Relaxed crystal structures

Ti2AlB6 (P6/mmm), relaxed in r2SCAN:
{"group": "P6/mmm", "cell": {"a": 3.004, "c": 9.802}, "sites": [["Ti", "2e", 0, 0, 0.3381], ["Al", "1a", 0, 0, 0], ["B", "2d", "1/3", "2/3", 0.5], ["B", "4h", "1/3", "2/3", 0.1655]]}

TaNb2B6 (P6/mmm), relaxed in r2SCAN:
{"group": "P6/mmm", "cell": {"a": 3.097, "c": 9.962}, "sites": [["Ta", "1a", 0, 0, 0], ["Nb", "2e", 0, 0, 0.332], ["B", "2d", "1/3", "2/3", 0.5], ["B", "4h", "1/3", "2/3", 0.1649]]}

Nb2AlB6 (P6/mmm), relaxed in r2SCAN:
{"group": "P6/mmm", "cell": {"a": 3.028, "c": 10.222}, "sites": [["Nb", "2e", 0, 0, 0.3351], ["Al", "1a", 0, 0, 0], ["B", "2d", "1/3", "2/3", 0.5], ["B", "4h", "1/3", "2/3", 0.1582]]}

MgTi2B6 (P6/mmm), relaxed in r2SCAN:
{"group": "P6/mmm", "cell": {"a": 3.032, "c": 10.033}, "sites": [["Mg", "1a", 0, 0, 0], ["Ti", "2e", 0, 0, 0.3408], ["B", "2d", "1/3", "2/3", 0.5], ["B", "4h", "1/3", "2/3", 0.1804]]}
